Relaxed structures from a DFT study of Mg on Al's site next to a vacancy of Al in AlN (P63mc)

They can include metastable forms and reference structures, such as a clean host or a free molecule. Learned potentials proposed many of the starting structures, and made any amorphous part.

A periodic cell (Al148MgN150, net moment 2 μB), relaxed in HSE06:
299
Lattice="15.5237 0 0 -7.7618 13.4439 0 0 0 14.9044" pbc="T T T"
Al -0.004 1.791 -0.001
Al 3.101 1.795 0.001
Al 6.2 1.804 0.009
Al 9.321 1.819 0.013
Al 12.417 1.815 0
Al -1.548 4.484 0.005
Al 1.552 4.477 0.001
Al 4.654 4.48 0.004
Al 7.756 4.49 0.005
Al -0.008 7.148 0.011
Al -3.108 7.168 0.003
Al 3.11 7.157 0.009
Al 6.214 7.162 0.005
Al 9.313 7.17 0.001
Al 1.536 9.789 0.014
Al -4.661 9.859 0.003
Al -1.561 9.855 0.019
Al 4.682 9.853 0.013
Al 6.227 12.536 0
Al -6.205 12.551 0.005
Al -3.128 12.553 0.011
Al -0.069 12.57 0.014
N 0 1.793 1.897
N 3.103 1.794 1.899
N 6.205 1.795 1.904
N 9.309 1.8 1.911
N 12.42 1.798 1.903
N -1.551 4.483 1.902
N 1.552 4.48 1.899
N 4.655 4.481 1.9
N 7.757 4.484 1.902
N 10.866 4.483 1.898
N -3.105 7.17 1.9
N -0.002 7.165 1.905
N 3.104 7.166 1.904
N 6.209 7.166 1.902
N 9.313 7.17 1.899
N 1.548 9.846 1.91
N -4.658 9.859 1.9
N -1.556 9.858 1.91
N 4.661 9.851 1.911
N 7.763 9.858 1.898
N -6.208 12.549 1.902
N -3.111 12.549 1.905
N 6.214 12.547 1.903
N -0.014 12.551 1.91
N 3.098 12.545 2.017
Al 1.55 0.897 2.485
Al 4.653 0.899 2.489
Al 7.763 0.902 2.491
Al 10.865 0.89 2.492
Al 13.968 0.895 2.481
Al -0.001 3.583 2.485
Al 3.103 3.585 2.486
Al 6.208 3.588 2.488
Al 9.313 3.589 2.487
Al 12.418 3.585 2.484
Al -1.556 6.271 2.49
Al 1.552 6.27 2.489
Al 4.658 6.272 2.488
Al 7.762 6.274 2.488
Al 10.865 6.273 2.484
Al -3.11 8.96 2.489
Al -0.005 8.957 2.496
Al 3.11 8.962 2.491
Al 6.212 8.96 2.487
Al 9.312 8.962 2.484
Al -4.662 11.651 2.49
Al -1.56 11.651 2.496
Al 1.555 11.654 2.494
Al 4.65 11.655 2.492
Al 7.761 11.652 2.484
N 1.553 0.897 4.382
N 4.654 0.898 4.384
N 7.758 0.897 4.39
N 10.866 0.912 4.399
N 13.973 0.898 4.381
N 0 3.586 4.382
N 3.104 3.585 4.384
N 6.208 3.587 4.385
N 9.312 3.592 4.384
N 12.419 3.591 4.382
N -1.555 6.274 4.385
N 1.551 6.272 4.384
N 4.657 6.272 4.385
N 7.762 6.275 4.384
N 10.866 6.276 4.382
N -3.108 8.961 4.384
N -0.004 8.958 4.391
N 3.103 8.96 4.39
N 6.214 8.958 4.384
N 9.315 8.962 4.382
N 1.534 11.642 4.402
N 4.67 11.644 4.399
N 7.766 11.65 4.382
N -4.659 11.65 4.385
N -1.559 11.651 4.391
Al 3.104 12.548 4.937
Al -0.001 1.793 4.966
Al 3.102 1.794 4.97
Al 6.206 1.795 4.967
Al 9.314 1.799 4.965
Al 12.421 1.797 4.965
Al -1.552 4.481 4.967
Al 1.551 4.48 4.97
Al 4.656 4.481 4.97
Al 7.761 4.484 4.969
Al 10.866 4.483 4.966
Al -3.107 7.169 4.969
Al -0.002 7.165 4.969
Al 3.104 7.167 4.967
Al 6.21 7.169 4.969
Al 9.314 7.171 4.968
Al -4.66 9.858 4.969
Al -1.557 9.857 4.967
Al 1.549 9.856 4.973
Al 4.662 9.856 4.965
Al 7.763 9.859 4.966
Al -6.21 12.549 4.967
Al -3.11 12.55 4.969
Al -0.005 12.547 4.973
Al 6.214 12.548 4.965
N 0.003 1.795 6.863
N 3.104 1.794 6.867
N 6.204 1.796 6.864
N 9.311 1.8 6.862
N 12.425 1.798 6.862
N -1.551 4.483 6.865
N 1.553 4.481 6.867
N 4.656 4.481 6.867
N 7.76 4.483 6.866
N 10.867 4.484 6.864
N -3.106 7.17 6.867
N 0 7.166 6.866
N 3.104 7.165 6.864
N 6.21 7.168 6.866
N 9.314 7.171 6.866
N -4.658 9.859 6.867
N -1.557 9.857 6.863
N 1.551 9.856 6.876
N 4.661 9.853 6.862
N 7.764 9.858 6.864
N -6.208 12.55 6.865
N -0.003 12.549 6.876
N 3.104 12.548 6.857
N -3.109 12.55 6.866
N 6.217 12.551 6.862
Al 7.759 0.906 7.438
Al 10.868 0.903 7.428
Al 13.974 0.899 7.445
Al 9.314 3.59 7.448
Al 12.419 3.588 7.447
Al -0.007 8.958 7.441
Al 3.111 8.957 7.438
Al 6.213 8.961 7.448
Al -1.561 11.649 7.441
Al 1.557 11.655 7.435
Al 4.663 11.651 7.428
Al 7.764 11.651 7.447
Al 1.552 0.897 7.45
Al 4.655 0.898 7.451
Al 0 3.585 7.45
Al 3.104 3.585 7.452
Al 6.208 3.587 7.45
Al -1.554 6.272 7.45
Al 1.553 6.272 7.451
Al 4.658 6.273 7.45
Al 7.762 6.275 7.451
Al 10.865 6.274 7.451
Al -3.108 8.961 7.452
Al 9.313 8.962 7.451
Al -4.66 11.652 7.45
N 1.553 0.897 9.348
N 7.761 0.905 9.332
N 10.866 0.906 9.326
N 13.974 0.898 9.34
N 0.001 3.586 9.348
N 6.209 3.587 9.348
N 9.314 3.592 9.345
N 12.419 3.592 9.342
N -1.554 6.275 9.347
N 4.658 6.274 9.348
N 7.763 6.275 9.348
N 10.866 6.276 9.349
N -0.008 8.961 9.337
N 3.111 8.959 9.332
N 6.215 8.96 9.345
N 9.315 8.962 9.349
N -1.558 11.646 9.337
N 4.665 11.647 9.326
N 7.767 11.649 9.342
N -4.657 11.651 9.347
N 4.658 0.896 9.351
N 3.104 3.586 9.35
N 1.553 6.276 9.351
N -3.107 8.962 9.351
N 1.557 11.655 9.367
Al 0 1.793 9.935
Al 3.104 1.793 9.936
Al 6.21 1.796 9.932
Al 9.315 1.799 9.919
Al 12.422 1.798 9.92
Al -1.552 4.482 9.931
Al 1.552 4.481 9.936
Al 4.657 4.482 9.933
Al 7.762 4.484 9.933
Al 10.868 4.483 9.933
Al -3.106 7.169 9.934
Al -0.002 7.169 9.93
Al 3.107 7.17 9.932
Al 6.211 7.17 9.933
Al 9.314 7.17 9.935
Al -4.66 9.859 9.934
Al -1.556 9.857 9.929
Al 1.554 9.854 9.879
Al 4.662 9.857 9.919
Al 7.763 9.86 9.933
Al -6.21 12.549 9.931
Al -3.107 12.547 9.93
Al 6.215 12.549 9.921
Al -0.004 12.553 9.879
Al 3.119 12.557 9.886
N 0.003 1.795 11.832
N 3.105 1.794 11.834
N 6.203 1.804 11.832
N 9.306 1.81 11.815
N 12.437 1.815 11.811
N -1.548 4.484 11.828
N 1.553 4.482 11.834
N 4.655 4.481 11.831
N 7.758 4.486 11.83
N 10.868 4.484 11.833
N -3.106 7.168 11.834
N -0.007 7.158 11.83
N 3.111 7.16 11.832
N 6.211 7.166 11.83
N 9.314 7.171 11.833
N 1.55 9.611 11.762
N 4.668 9.844 11.815
N -4.66 9.859 11.834
N -1.563 9.854 11.835
N 7.765 9.859 11.833
N -3.119 12.549 11.83
N -6.205 12.552 11.828
N 6.237 12.553 11.811
N -0.217 12.671 11.762
N 3.341 12.685 11.767
Al 1.552 0.898 12.42
Al 4.655 0.899 12.422
Al 13.972 0.897 12.418
Al 0.001 3.585 12.42
Al 3.103 3.585 12.42
Al 6.206 3.597 12.422
Al 9.312 3.602 12.424
Al 12.426 3.597 12.423
Al -1.56 6.264 12.422
Al 1.553 6.272 12.422
Al 4.665 6.266 12.422
Al 7.763 6.275 12.421
Al 10.864 6.274 12.422
Al -3.121 8.954 12.425
Al 6.222 8.953 12.424
Al 9.313 8.961 12.422
Al -4.67 11.651 12.422
Al 7.775 11.653 12.423
Al 7.769 0.963 12.452
Al 10.87 0.989 12.452
Al -0.059 8.929 12.453
Al 3.165 8.936 12.452
Al -1.612 11.618 12.453
Al 4.738 11.609 12.452
N 1.554 0.898 14.318
N 4.655 0.898 14.32
N 7.755 0.912 14.329
N 13.971 0.897 14.316
N 10.862 1.046 14.285
N 0.002 3.586 14.318
N 3.104 3.586 14.318
N 6.205 3.59 14.319
N 9.298 3.612 14.319
N 12.432 3.612 14.317
N -1.556 6.272 14.318
N 1.552 6.272 14.32
N 4.659 6.268 14.319
N 7.762 6.274 14.318
N 10.865 6.278 14.318
N -0.026 8.931 14.327
N 6.224 8.936 14.319
N -3.109 8.961 14.321
N 3.115 8.95 14.329
N 9.316 8.96 14.318
N -1.593 11.646 14.327
N 4.784 11.574 14.285
N -4.661 11.65 14.318
N 7.791 11.65 14.317
N 1.427 11.579 14.479
Al 10.866 4.483 14.903
Al 7.763 9.858 14.903
Mg 3.141 12.569 14.862

A periodic cell (Al148MgN150, charge -1, net moment 3 μB), relaxed in HSE06:
299
Lattice="15.5237 0 0 -7.7618 13.4439 0 0 0 14.9044" pbc="T T T"
Al 0 1.793 0.002
Al 3.104 1.793 0.001
Al 6.208 1.79 0.003
Al 9.313 1.789 0.004
Al 12.419 1.791 0.002
Al -1.552 4.48 0
Al 1.552 4.481 0.001
Al 4.653 4.479 0.001
Al 0 7.17 0.002
Al 3.101 7.171 0.003
Al -1.552 9.859 0.003
Al 1.551 9.859 0.003
Al 4.653 9.86 0.004
Al -6.211 12.549 0
Al -3.105 12.548 0.002
Al -0.001 12.547 0.003
Al 3.104 12.547 0.003
Al 6.208 12.549 0.002
N 0 1.793 1.899
N 3.104 1.793 1.899
N 6.209 1.789 1.897
N 9.314 1.786 1.896
N 12.419 1.791 1.898
N -1.55 4.48 1.896
N 1.552 4.481 1.899
N 4.653 4.479 1.894
N 7.76 4.48 1.891
N 10.87 4.477 1.89
N -3.099 7.172 1.891
N 0.001 7.171 1.898
N 3.101 7.172 1.897
N 6.207 7.17 1.891
N 9.313 7.169 1.873
N -4.653 9.863 1.891
N -1.549 9.861 1.898
N 1.552 9.86 1.9
N 4.651 9.862 1.896
N 7.76 9.865 1.89
N -3.103 12.549 1.898
N 0 12.547 1.9
N 3.104 12.547 1.899
N 6.208 12.549 1.898
N -6.21 12.55 1.896
Al 1.553 0.897 2.487
Al 4.657 0.897 2.487
Al 7.761 0.897 2.488
Al 10.866 0.896 2.486
Al 13.971 0.896 2.486
Al 0 3.586 2.487
Al 3.106 3.586 2.488
Al 6.209 3.586 2.48
Al 9.314 3.585 2.474
Al 12.419 3.585 2.483
Al -1.552 6.273 2.481
Al 1.553 6.274 2.487
Al 4.657 6.273 2.48
Al 7.764 6.275 2.485
Al 10.864 6.274 2.464
Al -3.105 8.963 2.477
Al 0 8.962 2.486
Al 3.105 8.962 2.488
Al 6.209 8.963 2.474
Al 9.313 8.961 2.464
Al -4.657 11.653 2.481
Al -1.553 11.652 2.486
Al 1.552 11.652 2.487
Al 4.656 11.651 2.486
Al 7.762 11.652 2.483
N 1.552 0.898 4.384
N 4.656 0.897 4.381
N 7.762 0.896 4.384
N 10.869 0.895 4.381
N 13.972 0.897 4.383
N 0.001 3.585 4.384
N 3.103 3.585 4.384
N 6.201 3.581 4.367
N 9.321 3.578 4.361
N 12.424 3.582 4.378
N -1.546 6.271 4.375
N 1.552 6.273 4.381
N 4.649 6.269 4.367
N 7.764 6.276 4.385
N 10.879 6.269 4.355
N -3.101 8.965 4.372
N 0.001 8.963 4.383
N 3.104 8.963 4.384
N 6.207 8.973 4.361
N 9.316 8.976 4.355
N -4.656 11.659 4.375
N -1.552 11.653 4.383
N 1.552 11.652 4.384
N 4.657 11.654 4.381
N 7.762 11.658 4.378
Al 0 1.793 4.97
Al 3.106 1.794 4.971
Al 6.208 1.797 4.973
Al 9.316 1.796 4.971
Al 12.419 1.793 4.969
Al -1.553 4.482 4.969
Al 1.554 4.482 4.971
Al 4.662 4.484 4.971
Al 7.763 4.468 4.976
Al 10.863 4.48 4.953
Al -3.101 7.17 4.955
Al 0.002 7.169 4.969
Al 3.108 7.167 4.973
Al 6.199 7.178 4.976
Al 9.331 7.18 4.958
Al -4.656 9.863 4.955
Al -1.552 9.859 4.968
Al 1.554 9.858 4.971
Al 4.66 9.859 4.971
Al 7.759 9.857 4.953
Al -6.209 12.547 4.969
Al 0 12.55 4.971
Al 3.106 12.548 4.97
Al 6.21 12.548 4.969
Al -3.105 12.55 4.969
N 7.766 4.356 6.825
N 10.868 4.474 6.848
N -3.069 7.176 6.847
N 6.103 7.237 6.825
N 9.44 7.243 6.809
N -4.635 9.887 6.847
N 7.756 9.864 6.848
N 0 1.793 6.868
N 3.102 1.792 6.869
N 6.197 1.772 6.868
N 9.328 1.769 6.867
N 12.422 1.791 6.867
N -1.551 4.48 6.868
N 1.551 4.479 6.869
N 4.657 4.481 6.87
N 0.002 7.17 6.866
N 3.08 7.17 6.868
N -1.547 9.862 6.865
N 1.55 9.861 6.868
N 4.643 9.883 6.867
N -6.21 12.55 6.868
N -3.104 12.55 6.866
N 0.001 12.545 6.868
N 3.105 12.548 6.867
N 6.21 12.552 6.867
Al 7.762 0.898 7.448
Al 6.223 3.577 7.447
Al 9.307 3.573 7.442
Al 12.413 3.588 7.449
Al 4.657 6.29 7.447
Mg 7.794 6.293 7.432
Al 10.878 6.289 7.399
Al -3.104 8.963 7.439
Al 0.001 8.962 7.45
Al 3.106 8.962 7.448
Al 6.195 8.963 7.442
Al 9.333 8.965 7.399
Al 7.761 11.645 7.449
Al -1.553 11.653 7.45
Al 1.552 0.896 7.454
Al 4.654 0.894 7.454
Al 10.871 0.892 7.453
Al 13.973 0.897 7.452
Al 0 3.585 7.454
Al 3.11 3.588 7.454
Al -1.546 6.275 7.452
Al 1.548 6.273 7.454
Al -4.653 11.656 7.452
Al 1.553 11.652 7.452
Al 4.655 11.658 7.453
N 11.067 6.159 9.277
N -3.095 8.969 9.346
N 9.315 9.193 9.277
N 1.551 0.896 9.353
N 4.652 0.894 9.353
N 7.76 0.89 9.352
N 10.87 0.89 9.354
N 13.973 0.897 9.351
N -0.001 3.584 9.353
N 3.105 3.585 9.354
N 6.203 3.566 9.355
N 9.317 3.563 9.354
N 12.422 3.573 9.351
N 7.582 6.17 9.438
N -1.539 6.276 9.353
N 1.548 6.272 9.353
N 4.637 6.278 9.355
N 0.002 8.963 9.351
N 3.099 8.965 9.352
N 6.191 8.977 9.354
N -4.649 11.663 9.353
N -1.551 11.653 9.351
N 1.552 11.651 9.352
N 4.653 11.658 9.354
N 7.753 11.661 9.351
Al 0 1.793 9.937
Al 3.104 1.794 9.936
Al 6.206 1.785 9.937
Al 9.315 1.779 9.938
Al 12.42 1.786 9.938
Al -1.556 4.482 9.936
Al 1.553 4.48 9.936
Al 4.666 4.486 9.934
Al 0.006 7.172 9.94
Al 3.096 7.171 9.937
Al -1.545 9.864 9.936
Al 1.552 9.86 9.936
Al 4.646 9.866 9.938
Al -6.211 12.544 9.936
Al 0 12.547 9.936
Al 3.103 12.547 9.939
Al -3.1 12.553 9.94
Al 6.204 12.553 9.938
Al 7.769 4.431 9.979
Al 10.852 4.439 9.96
Al -3.073 7.198 9.961
Al 6.169 7.202 9.979
Al -4.618 9.873 9.961
Al 7.718 9.868 9.96
N -0.001 1.792 11.836
N 3.103 1.791 11.836
N 6.206 1.783 11.838
N 9.315 1.783 11.838
N 12.42 1.789 11.837
N -1.553 4.48 11.835
N 1.55 4.481 11.836
N 4.656 4.481 11.838
N 10.867 4.467 11.844
N -3.096 7.174 11.842
N -0.001 7.171 11.837
N 3.094 7.172 11.838
N -4.649 9.865 11.842
N -1.553 9.859 11.835
N 1.549 9.86 11.835
N 4.649 9.865 11.838
N 7.749 9.866 11.844
N -6.211 12.548 11.835
N -3.105 12.547 11.837
N -0.001 12.545 11.835
N 3.102 12.546 11.837
N 6.206 12.55 11.837
N 7.761 4.446 11.867
N 6.178 7.188 11.867
N 9.311 7.169 11.956
Al 1.552 0.896 12.42
Al 4.655 0.894 12.423
Al 7.76 0.893 12.422
Al 10.867 0.893 12.423
Al 13.971 0.896 12.423
Al -0.001 3.585 12.42
Al 3.104 3.585 12.419
Al 6.203 3.576 12.43
Al 9.315 3.576 12.438
Al 12.42 3.582 12.424
Al -1.552 6.272 12.424
Al 1.549 6.273 12.423
Al 4.646 6.273 12.43
Al 7.759 6.272 12.373
Al 10.854 6.277 12.397
Al -3.105 8.962 12.431
Al -0.001 8.963 12.422
Al 3.101 8.963 12.422
Al 6.202 8.968 12.438
Al 9.31 8.951 12.397
Al -4.658 11.653 12.424
Al -1.553 11.651 12.422
Al 1.551 11.651 12.422
Al 4.654 11.653 12.423
Al 7.76 11.654 12.424
N 1.551 0.897 14.318
N 4.654 0.895 14.32
N 7.761 0.893 14.319
N 10.867 0.894 14.32
N 13.972 0.897 14.32
N 0 3.584 14.318
N 3.101 3.583 14.317
N 6.201 3.577 14.325
N 9.317 3.578 14.329
N 12.424 3.58 14.319
N -1.548 6.272 14.319
N 1.55 6.273 14.32
N 4.646 6.271 14.325
N 7.746 6.265 14.306
N 10.88 6.265 14.316
N -3.102 8.964 14.322
N 0 8.963 14.32
N 3.101 8.963 14.319
N 6.204 8.969 14.329
N 9.313 8.979 14.316
N -4.657 11.656 14.319
N -1.552 11.651 14.32
N 1.551 11.651 14.32
N 4.655 11.654 14.32
N 7.76 11.658 14.319
Al 7.758 4.484 14.897
Al 10.869 4.481 14.901
Al -3.106 7.167 14.9
Al 6.21 7.166 14.897
Al 9.308 7.167 14.858
Al -4.661 9.86 14.9
Al 7.763 9.862 14.901

A periodic cell (Al148MgN150, charge -2, net moment 2 μB), relaxed in HSE06:
299
Lattice="15.5237 0 0 -7.7618 13.4439 0 0 0 14.9044" pbc="T T T"
Al 3.103 1.794 -0.001
Al 9.31 1.814 0
Al -1.55 4.485 0.005
Al 1.552 4.48 -0.001
Al 4.654 4.48 0.006
Al 7.755 4.49 0.006
Al -3.105 7.171 0
Al 6.213 7.161 0.006
Al 9.314 7.171 0.003
Al 4.673 9.846 0
Al -4.657 9.859 0
Al -6.205 12.549 0.005
N -0.001 1.793 1.9
N 3.1 1.794 1.9
N 6.201 1.799 1.901
N 9.31 1.804 1.906
N 12.422 1.8 1.903
N -1.551 4.482 1.905
N 1.551 4.478 1.9
N 4.653 4.48 1.905
N 7.758 4.486 1.906
N 10.866 4.485 1.901
N -3.106 7.169 1.901
N -0.003 7.16 1.899
N 3.106 7.16 1.901
N 6.211 7.165 1.906
N 9.314 7.171 1.903
N 1.55 9.839 1.893
N -4.659 9.859 1.901
N -1.557 9.857 1.897
N 4.664 9.851 1.906
N 7.764 9.858 1.901
N -6.209 12.55 1.905
N 6.216 12.547 1.903
N -3.116 12.551 1.899
N -0.019 12.557 1.893
N 3.108 12.55 2.018
Al 1.55 0.897 2.485
Al 4.655 0.897 2.482
Al 7.761 0.897 2.474
Al 10.863 0.889 2.487
Al 13.965 0.894 2.48
Al -0.001 3.584 2.485
Al 3.102 3.584 2.487
Al 6.207 3.585 2.487
Al 9.313 3.586 2.485
Al 12.418 3.584 2.485
Al -1.553 6.274 2.486
Al 1.551 6.273 2.482
Al 4.656 6.273 2.487
Al 7.762 6.275 2.49
Al 10.867 6.274 2.485
Al -3.103 8.964 2.481
Al -0.001 8.96 2.473
Al 3.104 8.963 2.474
Al 6.209 8.962 2.485
Al 9.314 8.964 2.485
Al -4.658 11.652 2.486
Al -1.555 11.653 2.473
Al 1.552 11.652 2.457
Al 4.649 11.653 2.487
Al 7.76 11.652 2.485
N 1.552 0.898 4.385
N 4.654 0.898 4.381
N 7.758 0.899 4.377
N 10.866 0.915 4.396
N 13.972 0.898 4.383
N 0 3.586 4.385
N 3.103 3.585 4.386
N 6.208 3.587 4.385
N 9.312 3.593 4.383
N 12.42 3.591 4.384
N -1.554 6.274 4.384
N 1.551 6.272 4.381
N 4.657 6.272 4.385
N 7.763 6.275 4.387
N 10.867 6.276 4.384
N -3.107 8.962 4.38
N -0.005 8.957 4.374
N 3.105 8.959 4.377
N 6.215 8.958 4.383
N 9.316 8.963 4.384
N 1.534 11.642 4.376
N 4.672 11.642 4.396
N -4.658 11.651 4.384
N -1.56 11.651 4.374
N 7.767 11.651 4.384
Al 3.097 12.544 4.928
Al -0.001 1.793 4.969
Al 3.105 1.792 4.972
Al 6.21 1.791 4.967
Al 9.31 1.796 4.964
Al 12.418 1.795 4.967
Al -1.552 4.484 4.97
Al 1.552 4.483 4.972
Al 4.656 4.482 4.972
Al 7.76 4.482 4.97
Al 10.866 4.483 4.969
Al -3.104 7.173 4.97
Al 0 7.173 4.968
Al 3.103 7.172 4.967
Al 6.209 7.17 4.97
Al 9.315 7.171 4.971
Al -4.655 9.86 4.97
Al -1.551 9.861 4.963
Al 1.548 9.86 4.959
Al 4.657 9.855 4.964
Al 7.762 9.859 4.968
Al -6.208 12.548 4.97
Al -3.103 12.548 4.968
Al -0.002 12.545 4.959
Al 6.211 12.546 4.967
N 3.101 12.546 6.844
N 0.003 1.795 6.866
N 3.106 1.793 6.869
N 6.207 1.794 6.861
N 9.309 1.799 6.858
N 12.424 1.798 6.863
N -1.55 4.484 6.867
N 1.553 4.483 6.869
N 4.656 4.482 6.868
N 7.76 4.483 6.866
N 10.867 4.485 6.865
N -3.104 7.172 6.866
N 0.001 7.171 6.863
N 3.104 7.168 6.861
N 6.21 7.169 6.866
N 9.315 7.171 6.868
N -4.656 9.86 6.866
N -1.553 9.86 6.856
N 1.551 9.857 6.852
N 4.659 9.853 6.858
N 7.764 9.858 6.865
N -6.207 12.549 6.867
N -3.104 12.549 6.863
N -0.003 12.549 6.852
N 6.215 12.55 6.863
Al 10.862 0.894 7.432
Al 4.653 11.65 7.432
Al 1.554 0.897 7.456
Al 4.662 0.895 7.46
Al 7.761 0.891 7.454
Al 13.971 0.897 7.451
Al 0.001 3.587 7.456
Al 3.105 3.586 7.458
Al 6.209 3.582 7.456
Al 9.313 3.585 7.452
Al 12.419 3.587 7.452
Al -1.549 6.279 7.457
Al 1.552 6.28 7.46
Al 4.654 6.276 7.456
Al 7.761 6.274 7.455
Al 10.869 6.276 7.456
Al -3.098 8.967 7.457
Al 0.004 8.969 7.459
Al 3.099 8.966 7.454
Al 6.208 8.963 7.452
Al 9.316 8.965 7.456
Al 1.547 11.649 7.455
Al -4.651 11.653 7.457
Al -1.546 11.653 7.459
Al 7.763 11.651 7.452
N 7.764 0.902 9.333
N 10.864 0.904 9.325
N 13.973 0.898 9.344
N 6.209 3.586 9.349
N 9.315 3.593 9.345
N 12.419 3.591 9.345
N -1.551 6.276 9.35
N 4.657 6.274 9.349
N 7.764 6.276 9.349
N -0.004 8.966 9.339
N 3.111 8.963 9.333
N 6.216 8.96 9.345
N -1.552 11.647 9.339
N 4.662 11.647 9.325
N 7.766 11.65 9.345
N -4.655 11.652 9.35
N 1.551 11.652 9.344
N 1.553 0.897 9.352
N 4.66 0.896 9.354
N 0.001 3.586 9.352
N 3.104 3.585 9.354
N 1.553 6.277 9.354
N 10.868 6.276 9.352
N -3.105 8.963 9.351
N 9.316 8.964 9.352
Al -0.002 1.792 9.941
Al 3.11 1.791 9.944
Al 9.307 1.79 9.928
Al 12.414 1.792 9.927
Al -1.552 4.486 9.939
Al 1.553 4.487 9.944
Al 4.659 4.483 9.941
Al 7.76 4.481 9.938
Al 10.866 4.482 9.939
Al -3.101 7.174 9.941
Al 6.208 7.17 9.938
Al 9.315 7.171 9.939
Al -4.652 9.861 9.941
Al -1.542 9.866 9.946
Al 4.651 9.855 9.928
Al 7.761 9.859 9.939
Al -6.206 12.547 9.939
Al 3.092 12.541 9.901
Al 6.206 12.544 9.927
Al 6.221 1.785 9.952
Al 0.003 7.187 9.952
Al 3.103 7.185 9.952
Al 1.555 9.87 10.01
Al -3.089 12.543 9.952
Al 0.01 12.546 10.01
N -0.002 1.792 11.837
N 3.101 1.794 11.839
N 6.193 1.832 11.842
N 9.298 1.821 11.816
N 12.43 1.813 11.817
N -1.554 4.48 11.833
N 1.551 4.479 11.839
N 4.656 4.482 11.837
N 7.758 4.493 11.833
N 10.865 4.487 11.837
N -0.02 7.145 11.84
N 3.13 7.137 11.842
N -3.11 7.169 11.838
N 6.217 7.162 11.833
N 9.315 7.171 11.836
N 1.568 9.693 11.814
N 4.673 9.832 11.816
N -4.661 9.856 11.838
N -1.56 9.855 11.838
N 7.765 9.856 11.837
N -6.212 12.548 11.833
N -3.137 12.544 11.84
N 6.232 12.548 11.817
N -0.136 12.645 11.814
N 3.34 12.684 11.767
Al 1.552 0.895 12.421
Al 4.668 0.891 12.416
Al 7.753 0.884 12.416
Al 13.962 0.891 12.418
Al 10.846 0.973 12.446
Al -0.002 3.586 12.421
Al 3.105 3.586 12.42
Al 6.206 3.595 12.426
Al 9.305 3.593 12.425
Al 12.42 3.593 12.425
Al -1.556 6.272 12.424
Al 1.552 6.287 12.416
Al 4.664 6.267 12.426
Al 7.764 6.276 12.424
Al 10.866 6.277 12.425
Al -3.097 8.968 12.423
Al 0.027 8.981 12.413
Al 3.089 8.962 12.416
Al 6.211 8.952 12.425
Al 9.316 8.962 12.425
Al 4.713 11.597 12.446
Al 7.769 11.65 12.425
Al -4.661 11.65 12.424
Al -1.524 11.667 12.413
N 1.551 0.898 14.322
N 4.65 0.901 14.322
N 7.75 0.928 14.328
N 13.969 0.896 14.319
N 10.861 1.049 14.285
N 0 3.584 14.322
N 3.103 3.585 14.322
N 6.204 3.598 14.327
N 9.298 3.617 14.323
N 12.431 3.612 14.321
N -1.561 6.267 14.324
N 1.553 6.267 14.322
N 4.665 6.264 14.327
N 7.764 6.276 14.323
N 10.865 6.278 14.323
N -0.028 8.924 14.322
N 3.125 8.938 14.328
N 6.229 8.934 14.323
N -3.112 8.959 14.323
N 9.316 8.96 14.323
N -4.668 11.649 14.324
N -1.6 11.648 14.322
N 4.786 11.571 14.285
N 7.79 11.65 14.321
N 1.438 11.586 14.523
Al -0.006 1.79 14.903
Al 6.204 1.803 14.902
Al 12.411 1.813 14.901
Al 10.864 4.483 14.903
Al -0.008 7.157 14.9
Al 3.11 7.162 14.902
Al 1.539 9.797 14.867
Al -1.549 9.861 14.895
Al 7.762 9.857 14.903
Al -3.12 12.548 14.9
Al 6.222 12.532 14.901
Al -0.06 12.568 14.868
Mg 3.135 12.566 14.855
